Relaxed structures from a DFT study of these cases:
- an N vacancy with added O near the interface of SiO2 on Si3N4
- an N vacancy near the interface of SiO2 on Si3N4

They can include metastable forms and reference structures, such as a clean host or a free molecule. Learned potentials proposed many of the starting structures, and made any amorphous part.

A periodic cell (H11N80O76Si97, charge -1), relaxed in r2SCAN:
264
Lattice="11.3 0 0 0 11.3 0 0.0291 0.0511 25.4063" pbc="T T T"
O 6.298 10.13 0.136
Si 6.874 8.613 0.24
N 1.794 6.454 0.34
Si 3.215 9.714 0.31
O 10.514 10.576 0.306
O 8.981 5.906 0.37
N 10.717 7.848 0.414
Si 9.627 2.235 0.673
O 4.998 5.907 0.787
N 4.187 8.348 0.81
O 11.087 2.92 0.904
N 1.674 9.249 0.872
Si 1.16 1.995 1.041
Si 6.126 4.781 1.083
N 3.775 11.131 1.089
N 8.308 3.087 1.29
Si 3.478 3.816 1.326
Si 5.508 10.898 1.285
Si 10.007 6.606 1.408
N 6.267 1.027 1.614
O 2.558 2.522 1.663
N 5.088 3.497 1.724
N 9.257 0.847 1.803
N 6.631 7.95 1.821
Si 10.621 11.111 1.873
N 11.199 5.487 1.989
Si 1.522 6.114 1.963
Si 7.776 1.584 2.072
N 0.68 0.862 2.198
N 2.716 4.949 2.336
N 7.112 5.266 2.426
Si 5.031 8.396 2.372
Si 1.303 9.171 2.574
Si 5.517 2.14 2.73
Si 8.041 3.88 2.808
N 10.979 9.751 2.837
N 5.206 10.036 2.799
Si 7.393 6.909 2.949
N 9.149 7.098 2.891
Si 3.755 11.002 2.892
H 10.262 9.042 2.958
N 1.472 7.521 3.075
N 7.078 2.532 3.409
H 3.616 6.859 3.444
Si 10.98 4.597 3.45
N 2.381 10.162 3.509
N 4.308 1.246 3.635
N 0.879 3.405 3.726
N 9.496 3.824 3.738
N 4.399 7.454 3.669
Si 0.709 1.675 3.82
Si 2.384 4.223 3.852
H 9.736 1.885 4.088
N 10.458 1.261 4.415
Si 9.656 6.701 4.529
N 11.158 5.973 4.631
N 6.812 7.352 4.568
N 2.406 5.639 4.745
Si 1.339 6.895 4.734
N 1.956 1.121 4.89
N 3.439 3.504 4.98
Si 3.521 1.844 5.118
N 8.439 5.532 5.097
Si 1.879 10.695 5.1
H 7.426 2.444 5.205
Si 5.226 7.177 5.151
Si 9.039 4.007 5.471
N 0.306 10.393 5.649
Si 10.268 0.305 5.763
N 9.257 7.76 5.827
Si 7.779 6.819 5.908
N 8.073 2.695 5.961
Si 3.298 4.953 5.98
N 4.852 5.646 6.023
N 1.843 7.664 6.221
N 3.053 10.119 6.237
N 8.908 10.668 6.241
H 10.86 4.986 6.404
H 5.508 10.662 6.433
N 5.05 8.258 6.524
N 4.147 1.532 6.696
N 10.17 4.297 6.681
Si 3.342 8.499 6.799
Si 9.279 9.072 6.867
Si 4.241 11.131 6.984
N 10.72 0.856 7.289
N 2.296 5.112 7.408
Si 5.778 5.252 7.441
N 6.996 6.531 7.377
Si 0.326 10.626 7.361
Si 7.447 2.478 7.545
N 6.045 3.534 7.628
N 7.686 9.146 7.704
Si 7.972 10.885 7.724
Si 1.832 6.746 7.76
Si 6.325 8.118 7.812
N 6.794 0.851 7.87
N 10.731 9.264 7.923
N 1.6 0.182 8.118
Si 4.646 2.556 8.142
N 0.586 3.143 8.312
Si 10.254 3.782 8.279
N 3.165 7.665 8.325
Si 0.511 1.474 8.429
N 8.899 2.721 8.518
Si 1.992 4.003 8.708
N 4.182 10.859 8.707
N 4.897 5.526 8.87
N 0.567 6.924 8.935
N 3.27 3.008 9.005
Si 5.666 0.369 9.212
N 8.857 11.15 9.171
Si 0.2 8.579 9.282
N 5.637 8.118 9.4
Si 2.538 10.955 9.432
Si 4.302 7.012 9.456
Si 9.347 1.457 9.593
N 10.229 4.842 9.63
H 5.255 4.946 9.621
N 5.184 1.872 9.696
N 1.63 9.529 9.843
N 11.01 1.251 9.961
H 9.396 4.79 10.199
N 1.74 4.851 10.203
Si 0.263 5.732 10.231
N 6.475 10.625 10.247
N 2.247 0.993 10.604
Si 3.688 2.089 10.63
Si 8.043 11.135 10.672
Si 5.81 9.145 10.751
N 10.844 8.665 10.869
N 8.395 1.536 10.995
N 3.878 6.579 11.075
H 8.762 7 11.122
Si 0.583 0.853 11.354
Si 2.978 5.042 11.383
Si 1.109 9.221 11.448
N 4.338 9.379 11.621
N 3.701 3.473 11.771
Si 9.956 7.529 11.799
N 11.181 6.263 11.864
O 6.876 8.736 11.945
Si 3.759 7.868 12.277
N 0.873 10.671 12.273
N 8.6 10.705 12.257
Si 4.385 11.148 12.304
N 2.009 8.071 12.404
Si 9.026 1.121 12.512
N 10.724 1.579 12.602
O 2.27 5.449 12.808
Si 1.181 6.638 12.943
O 5.489 4.907 12.961
Si 7.234 9.964 12.998
N 5.987 11.143 13.067
Si 4.524 3.611 13.312
N 9.617 8.192 13.345
H 10.14 9.053 13.481
O 3.239 11.05 13.537
O 8.041 1.613 13.723
O 5.489 2.396 13.723
N 4.711 7.36 13.761
Si 1.677 10.739 13.782
Si 5.959 6.126 13.914
O 7.467 6.788 13.901
Si 6.482 1.177 14.004
Si 0.083 1.879 14.127
O 1.153 3.089 14.181
O 0.852 6.874 14.53
Si 8.389 8.006 14.519
O 0.903 0.573 14.619
N 7.435 9.445 14.643
O 3.565 3.79 14.662
O 1.408 9.447 14.697
O 10.242 2.172 15.222
O 6.105 5.284 15.313
Si 4.518 8.071 15.331
Si 2.202 3.308 15.411
O 4.81 9.659 15.383
O 6.382 0.574 15.527
Si 1.501 8.045 15.459
Si 6.295 10.25 15.727
O 3.037 7.722 15.838
O 9.082 7.848 15.979
O 2.406 1.892 16.236
O 5.596 7.466 16.419
O 1.464 4.363 16.459
Si 6.295 6.029 16.725
Si 10.222 1.992 16.815
O 10.461 5.823 16.818
O 0.797 8.225 16.902
O 8.744 1.506 17.205
Si 9.273 6.839 17.224
O 0.087 0.995 17.305
O 7.802 6.138 17.324
Si 1.694 0.906 17.358
Si 0.151 4.681 17.394
O 6.4 10.045 17.352
O 10.505 3.389 17.549
O 1.961 10.58 17.471
O 5.473 5.145 17.761
Si 1.211 9.261 18.091
O 4.732 2.789 18.357
Si 8.003 1.823 18.596
O 7.329 3.3 18.59
O 4.416 0.154 18.735
O 2.298 1.567 18.718
Si 5.833 3.921 18.73
O 9.649 7.536 18.659
O 11.093 9.727 18.735
Si 5.905 10.813 18.686
O 6.828 0.799 18.889
O 0.545 5.113 18.893
Si 3.865 1.64 19.104
O 2.089 8.414 19.197
Si 9.983 8.865 19.542
O 9.102 1.531 19.743
O 8.574 9.609 19.803
O 6.047 9.876 20.011
O 5.751 4.614 20.186
O 3.84 6.561 20.185
Si 0.732 4.972 20.487
Si 2.509 7.469 20.465
O 3.946 2.119 20.649
O 1.838 3.806 20.692
O 1.322 6.435 20.921
Si 7.398 9.856 20.906
O 10.626 8.747 21.044
Si 4.838 5.614 21.069
Si 9.002 1 21.269
O 10.659 4.547 21.301
Si 3.136 3.242 21.479
O 10.28 0.074 21.619
O 7.711 11.33 21.556
O 2.897 8.439 21.718
O 3.979 4.55 21.95
O 5.786 6.546 21.966
O 7.304 8.704 22.041
O 8.963 2.413 22.068
Si 10.86 9.955 22.132
O 1.139 10.252 22.369
Si 10.056 3.551 22.474
O 2.668 2.449 22.784
Si 6.814 7.388 22.878
O 11.296 2.662 22.988
Si 2.202 9.186 22.961
O 8.085 6.452 23.268
O 10.139 9.447 23.483
Si 1.421 2.918 23.666
O 9.36 4.325 23.72
O 1.456 4.601 23.734
O 1.281 8.126 23.783
O 3.678 6.53 23.999
O 3.231 9.808 24.062
Si 8.329 5.346 24.442
N 6.114 7.768 24.393
Si 2.54 5.488 24.574
H 9.516 1.807 24.707
O 1.524 1.855 24.888
O 6.915 4.74 25.013
Si 4.704 7.151 25.132
Si 9.966 9.256 25.075
O 3.355 4.221 25.181
O 8.443 8.882 25.335
Si 1.075 7.973 25.376

A periodic cell (H11N80O76Si97, net moment 1 μB), relaxed in r2SCAN:
264
Lattice="11.3 0 0 0 11.3 0 0.0291 0.0511 25.4063" pbc="T T T"
O 6.301 10.14 0.131
Si 6.877 8.622 0.232
N 1.796 6.461 0.33
Si 3.218 9.726 0.301
O 10.513 10.586 0.312
O 8.983 5.911 0.374
N 10.722 7.86 0.415
Si 9.632 2.245 0.675
O 4.995 5.919 0.789
N 4.188 8.36 0.804
O 11.09 2.932 0.913
N 1.677 9.262 0.864
Si 1.162 2.005 1.047
Si 6.125 4.795 1.082
N 3.777 11.143 1.084
N 8.309 3.095 1.288
Si 3.481 3.823 1.321
Si 5.511 10.909 1.278
Si 10.011 6.618 1.403
N 6.27 1.036 1.615
O 2.559 2.533 1.673
N 5.089 3.509 1.726
N 9.263 0.86 1.815
N 6.633 7.963 1.817
Si 10.622 11.121 1.876
N 11.202 5.5 1.99
Si 1.525 6.125 1.951
Si 7.779 1.593 2.072
N 0.68 0.876 2.209
N 2.718 4.96 2.329
N 7.112 5.279 2.428
Si 5.033 8.409 2.361
Si 1.305 9.186 2.563
Si 5.521 2.153 2.726
Si 8.041 3.89 2.8
N 10.982 9.764 2.846
N 5.207 10.047 2.795
Si 7.397 6.923 2.941
N 9.154 7.113 2.89
H 10.269 9.047 2.937
Si 3.758 11.012 2.882
N 1.474 7.536 3.062
N 7.08 2.544 3.411
Si 10.98 4.612 3.447
H 3.627 6.865 3.437
N 2.382 10.175 3.506
N 4.309 1.259 3.633
N 0.879 3.422 3.732
N 9.495 3.838 3.736
N 4.4 7.469 3.664
Si 0.707 1.692 3.82
Si 2.384 4.239 3.843
H 9.727 1.877 4.078
N 10.46 1.283 4.432
Si 9.66 6.72 4.525
N 11.161 5.991 4.634
N 6.82 7.37 4.567
N 2.413 5.664 4.727
Si 1.341 6.916 4.713
N 1.955 1.138 4.896
N 3.432 3.52 4.988
Si 3.52 1.857 5.102
N 8.444 5.549 5.099
Si 5.233 7.194 5.138
Si 1.883 10.712 5.09
H 7.421 2.451 5.206
Si 9.033 4.017 5.458
N 0.315 10.414 5.664
Si 10.271 0.318 5.769
N 9.261 7.778 5.834
Si 7.783 6.834 5.905
N 8.067 2.707 5.965
Si 3.298 4.981 5.96
N 4.857 5.66 6.018
N 1.843 7.699 6.201
N 3.06 10.143 6.236
N 8.908 10.69 6.26
H 10.846 5.003 6.386
H 5.538 10.672 6.425
N 5.054 8.27 6.522
N 4.164 1.535 6.685
N 10.163 4.308 6.669
Si 3.347 8.519 6.782
Si 9.285 9.089 6.874
Si 4.266 11.132 6.969
N 10.724 0.867 7.302
N 2.269 5.168 7.372
Si 5.78 5.268 7.432
N 7 6.542 7.378
Si 0.346 10.65 7.37
Si 7.459 2.491 7.551
N 6.051 3.543 7.645
Si 1.816 6.796 7.735
N 7.69 9.161 7.725
Si 7.974 10.898 7.742
Si 6.329 8.128 7.804
N 6.79 0.872 7.914
N 10.744 9.295 7.938
N 1.615 0.22 8.147
Si 4.66 2.554 8.088
N 0.573 3.169 8.295
Si 10.238 3.806 8.264
N 3.158 7.693 8.316
Si 0.511 1.504 8.415
N 8.908 2.725 8.525
Si 1.951 4.071 8.643
N 4.2 10.851 8.698
N 3.253 3.085 8.891
N 4.885 5.537 8.854
N 0.567 6.959 8.935
Si 5.652 0.38 9.231
N 8.869 11.165 9.189
Si 0.211 8.611 9.291
Si 4.29 7.023 9.435
N 5.636 8.12 9.399
Si 2.575 10.97 9.435
Si 9.376 1.469 9.604
N 10.214 4.87 9.611
H 5.264 4.979 9.612
N 5.093 1.869 9.711
N 1.662 9.553 9.861
N 11.057 1.28 9.976
H 9.372 4.838 10.168
N 1.718 4.862 10.171
Si 0.244 5.757 10.212
N 6.464 10.642 10.276
Si 3.563 2.3 10.435
N 2.367 1.014 10.669
Si 5.858 9.119 10.748
Si 8.044 11.158 10.681
N 10.867 8.692 10.884
N 8.411 1.557 11.001
N 3.865 6.558 11.053
H 8.772 7.041 11.09
Si 0.605 0.876 11.383
Si 2.942 5.065 11.356
Si 1.135 9.227 11.457
N 3.666 3.501 11.715
N 4.385 9.263 11.667
N 11.172 6.274 11.849
Si 9.957 7.55 11.792
O 6.934 8.72 11.931
Si 3.756 7.771 12.304
N 0.917 10.691 12.269
N 8.609 10.725 12.263
N 2.015 8.064 12.428
Si 9.024 1.139 12.524
Si 4.385 10.82 12.488
N 10.729 1.579 12.618
O 2.253 5.449 12.79
Si 1.156 6.631 12.947
O 5.5 4.853 12.958
Si 7.29 9.929 13.007
N 5.986 11.075 13.073
Si 4.491 3.589 13.276
N 9.608 8.181 13.347
O 5.392 2.302 13.623
H 10.187 8.99 13.553
O 7.99 1.62 13.704
O 3.225 10.854 13.651
N 4.709 7.288 13.766
Si 1.617 10.688 13.822
Si 5.972 6.069 13.924
O 7.464 6.765 13.9
Si 6.446 1.152 13.989
Si 0.079 1.885 14.147
O 1.129 3.108 14.209
O 0.818 6.835 14.531
Si 8.395 7.97 14.533
O 0.936 0.593 14.618
O 3.55 3.768 14.629
O 1.207 9.414 14.7
N 7.458 9.425 14.653
O 10.217 2.128 15.223
O 6.128 5.235 15.319
Si 4.512 8.032 15.326
Si 2.198 3.307 15.43
O 4.844 9.61 15.362
O 6.355 0.55 15.508
Si 1.439 8.02 15.466
Si 6.31 10.224 15.74
O 2.999 7.763 15.772
O 9.093 7.814 15.983
O 2.402 1.89 16.247
O 5.564 7.412 16.419
O 1.485 4.374 16.475
Si 6.29 5.988 16.736
Si 10.219 1.964 16.824
O 10.453 5.795 16.831
O 0.794 8.176 16.932
O 8.739 1.491 17.212
Si 9.271 6.815 17.244
O 0.086 0.961 17.291
O 7.792 6.128 17.334
Si 1.694 0.883 17.365
Si 0.159 4.668 17.411
O 6.399 10.028 17.357
O 1.959 10.552 17.449
O 10.534 3.36 17.542
O 5.457 5.108 17.759
Si 1.216 9.239 18.102
O 4.724 2.76 18.364
Si 7.998 1.81 18.605
O 7.321 3.285 18.588
O 4.411 0.129 18.74
O 2.291 1.535 18.726
Si 5.823 3.894 18.742
O 9.647 7.523 18.668
O 11.097 9.711 18.736
Si 5.902 10.796 18.7
O 6.823 0.784 18.887
O 0.542 5.101 18.907
Si 3.859 1.614 19.118
O 2.103 8.404 19.201
Si 9.984 8.856 19.55
O 9.099 1.526 19.747
O 8.576 9.603 19.8
O 6.051 9.859 20.018
O 5.75 4.598 20.189
O 3.847 6.548 20.191
Si 0.737 4.965 20.503
Si 2.52 7.459 20.474
O 3.942 2.1 20.658
O 1.844 3.797 20.698
O 1.33 6.429 20.928
Si 7.406 9.848 20.911
O 10.628 8.743 21.049
Si 4.844 5.601 21.077
Si 9.004 0.997 21.276
O 10.664 4.543 21.313
Si 3.139 3.23 21.489
O 10.285 0.074 21.614
O 7.714 11.323 21.557
O 2.91 8.436 21.719
O 3.985 4.536 21.959
O 5.796 6.533 21.969
O 7.316 8.695 22.043
O 8.964 2.41 22.073
Si 10.868 9.958 22.13
O 1.149 10.255 22.355
Si 10.057 3.546 22.483
O 2.668 2.44 22.793
Si 6.821 7.382 22.878
O 11.295 2.656 22.997
Si 2.21 9.192 22.954
O 8.094 6.451 23.272
O 10.149 9.46 23.486
Si 1.421 2.915 23.671
O 9.361 4.319 23.732
O 1.458 4.599 23.732
O 1.286 8.136 23.777
O 3.681 6.534 23.994
O 3.236 9.818 24.055
Si 8.333 5.346 24.446
N 6.117 7.772 24.39
Si 2.542 5.491 24.565
H 9.524 1.806 24.713
O 1.526 1.857 24.898
O 6.916 4.749 25.017
Si 4.705 7.159 25.126
Si 9.968 9.267 25.074
O 3.358 4.226 25.177
O 8.447 8.889 25.333
Si 1.078 7.982 25.368

A periodic cell (H11N80O76Si97, net moment 1 μB), relaxed in r2SCAN:
264
Lattice="11.3 0 0 0 11.3 0 0.0291 0.0511 25.4063" pbc="T T T"
O 6.314 10.149 0.125
Si 6.878 8.627 0.233
N 1.806 6.478 0.328
Si 3.223 9.743 0.298
O 10.507 10.593 0.317
O 9.005 5.911 0.364
N 10.729 7.868 0.417
Si 9.644 2.259 0.684
O 4.996 5.933 0.786
N 4.196 8.375 0.803
O 11.099 2.954 0.925
N 1.683 9.277 0.862
Si 1.165 2.017 1.052
Si 6.13 4.812 1.083
N 3.79 11.158 1.074
N 8.317 3.109 1.282
Si 3.49 3.833 1.311
Si 5.524 10.924 1.27
Si 10.023 6.621 1.404
N 6.282 1.052 1.603
O 2.572 2.538 1.655
N 5.099 3.522 1.716
N 9.276 0.877 1.826
N 6.641 7.971 1.819
Si 10.631 11.131 1.882
N 11.22 5.51 1.986
Si 1.541 6.138 1.951
Si 7.789 1.607 2.071
N 0.687 0.886 2.212
N 2.729 4.966 2.321
N 7.122 5.292 2.426
Si 5.044 8.424 2.366
Si 1.318 9.197 2.565
Si 5.533 2.167 2.716
Si 8.052 3.903 2.798
N 10.995 9.772 2.847
N 5.221 10.065 2.786
Si 7.413 6.935 2.947
N 9.169 7.113 2.893
H 10.282 9.056 2.95
Si 3.771 11.029 2.872
N 1.495 7.547 3.061
N 7.089 2.558 3.406
Si 11.001 4.615 3.441
H 3.647 6.89 3.471
N 2.399 10.19 3.494
N 4.322 1.273 3.617
N 0.901 3.428 3.73
N 9.513 3.846 3.723
N 4.426 7.494 3.684
Si 0.727 1.698 3.831
Si 2.405 4.247 3.84
H 9.737 1.844 4.099
N 10.489 1.279 4.46
Si 9.682 6.715 4.531
N 11.187 5.994 4.628
N 6.854 7.382 4.577
N 2.445 5.675 4.721
Si 1.366 6.922 4.714
N 1.982 1.144 4.895
N 3.46 3.528 4.978
Si 3.548 1.865 5.096
N 8.464 5.545 5.113
Si 1.919 10.716 5.089
H 7.45 2.438 5.215
Si 5.27 7.212 5.154
Si 9.062 4.008 5.45
N 0.36 10.406 5.671
Si 10.32 0.309 5.8
N 9.297 7.771 5.845
Si 7.815 6.84 5.92
N 8.115 2.686 5.957
Si 3.336 4.989 5.951
N 4.896 5.668 6.014
N 1.875 7.701 6.202
N 3.113 10.139 6.206
H 5.612 10.698 6.272
N 8.963 10.667 6.283
H 10.896 4.974 6.366
N 10.213 4.278 6.642
N 5.096 8.28 6.55
N 4.223 1.529 6.657
Si 3.38 8.525 6.785
Si 9.339 9.069 6.901
Si 4.361 11.116 6.899
N 10.775 0.836 7.339
N 2.304 5.162 7.361
Si 5.83 5.261 7.422
N 7.033 6.553 7.395
Si 0.402 10.631 7.382
Si 7.521 2.47 7.552
N 6.114 3.538 7.621
Si 1.847 6.785 7.728
Si 6.361 8.136 7.846
N 7.738 9.151 7.764
Si 8.047 10.886 7.766
N 6.854 0.843 7.894
N 10.804 9.272 7.948
Si 4.721 2.549 8.058
N 1.673 0.185 8.156
N 0.633 3.131 8.249
Si 10.297 3.761 8.234
N 3.192 7.678 8.307
Si 0.567 1.468 8.462
N 8.97 2.688 8.521
Si 1.993 4.041 8.615
N 4.305 10.79 8.613
N 4.937 5.53 8.841
N 3.321 3.092 8.87
N 0.607 6.944 8.934
Si 5.706 0.354 9.192
N 8.921 11.157 9.226
Si 0.287 8.603 9.303
Si 4.315 6.998 9.421
Si 2.684 10.934 9.409
N 5.635 8.13 9.459
N 10.24 4.848 9.566
H 5.291 4.957 9.599
Si 9.454 1.464 9.651
N 5.18 1.861 9.657
N 1.75 9.518 9.873
N 11.136 1.308 10.033
N 1.72 4.821 10.144
H 9.413 4.759 10.138
Si 0.259 5.73 10.181
N 6.47 10.643 10.311
Si 3.646 2.249 10.384
N 2.634 0.885 10.617
Si 8.055 11.179 10.688
Si 5.865 9.131 10.816
N 10.915 8.709 10.884
N 8.399 1.574 10.997
N 3.859 6.492 11.018
H 8.801 7.076 11.017
Si 2.928 5 11.326
Si 0.749 1.097 11.51
Si 1.166 9.287 11.465
N 3.683 3.466 11.687
Si 9.985 7.559 11.74
N 11.168 6.258 11.817
N 4.435 9.169 11.891
O 6.985 8.714 11.956
Si 3.711 7.631 12.287
N 0.936 10.747 12.273
N 8.626 10.764 12.279
N 2.016 8.047 12.439
Si 8.976 1.193 12.547
N 10.593 1.637 12.698
O 2.249 5.436 12.76
Si 1.141 6.613 12.921
O 5.584 4.707 12.968
Si 7.376 9.924 13.002
N 5.998 11.034 13.082
Si 4.521 10.252 13.225
Si 4.453 3.534 13.26
N 9.603 8.17 13.308
H 10.176 8.982 13.522
O 5.259 2.196 13.646
O 7.896 1.647 13.717
N 4.663 7.071 13.74
O 3.186 10.956 13.739
Si 1.544 10.765 13.833
Si 6.01 5.945 13.907
O 7.459 6.726 13.88
Si 6.391 1.138 13.991
Si 0.029 1.964 14.148
O 1.118 3.159 14.226
O 0.807 6.837 14.513
Si 8.418 7.914 14.503
O 3.543 3.787 14.629
O 0.852 0.641 14.655
O 1.17 9.448 14.685
N 7.502 9.394 14.657
O 4.878 9.494 14.903
Si 4.474 7.867 15.225
O 10.234 2.297 15.284
O 6.175 5.19 15.342
Si 2.187 3.32 15.434
Si 1.396 8.048 15.43
O 6.283 0.487 15.504
O 2.979 7.835 15.734
Si 6.316 10.167 15.666
O 9.108 7.753 15.954
O 2.389 1.895 16.253
O 5.542 7.409 16.353
O 1.499 4.383 16.51
Si 6.285 5.983 16.738
O 10.424 5.739 16.845
Si 10.231 2.017 16.856
O 0.786 8.176 16.913
O 8.729 1.56 17.171
Si 9.272 6.79 17.247
O 6.074 9.908 17.244
O 0.048 0.939 17.281
Si 1.655 0.886 17.353
O 7.764 6.159 17.364
O 1.946 10.553 17.435
Si 0.181 4.668 17.455
O 10.602 3.34 17.687
O 5.42 5.13 17.756
Si 1.201 9.239 18.091
O 4.644 2.775 18.349
Si 7.938 1.779 18.547
O 7.229 3.237 18.585
Si 5.797 10.75 18.632
O 6.814 0.667 18.66
O 2.226 1.536 18.732
Si 5.753 3.895 18.735
O 9.652 7.519 18.655
O 11.082 9.709 18.724
O 4.348 0.143 18.768
O 0.568 5.191 18.922
Si 3.789 1.632 19.124
O 2.087 8.404 19.192
Si 9.971 8.855 19.541
O 9.007 1.491 19.712
O 8.55 9.589 19.762
O 6.021 9.822 19.941
O 5.7 4.6 20.179
O 3.829 6.568 20.206
Si 0.728 5.002 20.519
Si 2.504 7.483 20.487
O 3.907 2.119 20.657
O 1.828 3.826 20.699
Si 7.367 9.837 20.861
O 1.32 6.459 20.972
O 10.601 8.75 21.044
Si 4.821 5.611 21.089
Si 8.951 0.991 21.249
O 10.646 4.559 21.301
Si 3.112 3.249 21.499
O 7.647 11.322 21.499
O 10.227 0.065 21.596
O 2.897 8.482 21.711
O 8.949 2.412 22.032
O 3.966 4.548 21.973
O 5.797 6.524 21.97
O 7.28 8.697 22.003
Si 10.838 9.965 22.129
O 1.118 10.274 22.349
Si 10.036 3.55 22.463
O 2.642 2.449 22.794
Si 6.815 7.391 22.874
O 11.277 2.669 22.983
Si 2.193 9.223 22.955
O 8.098 6.476 23.269
O 10.132 9.467 23.488
Si 1.396 2.926 23.676
O 9.334 4.32 23.706
O 1.445 4.61 23.738
O 1.281 8.157 23.775
O 3.679 6.547 23.987
O 3.226 9.845 24.05
Si 8.334 5.362 24.441
N 6.113 7.786 24.384
Si 2.541 5.502 24.563
H 9.548 1.817 24.722
O 1.501 1.863 24.895
O 6.918 4.772 25.015
Si 4.702 7.171 25.125
Si 9.967 9.271 25.082
O 3.362 4.237 25.166
O 8.448 8.88 25.334
Si 1.084 7.997 25.37
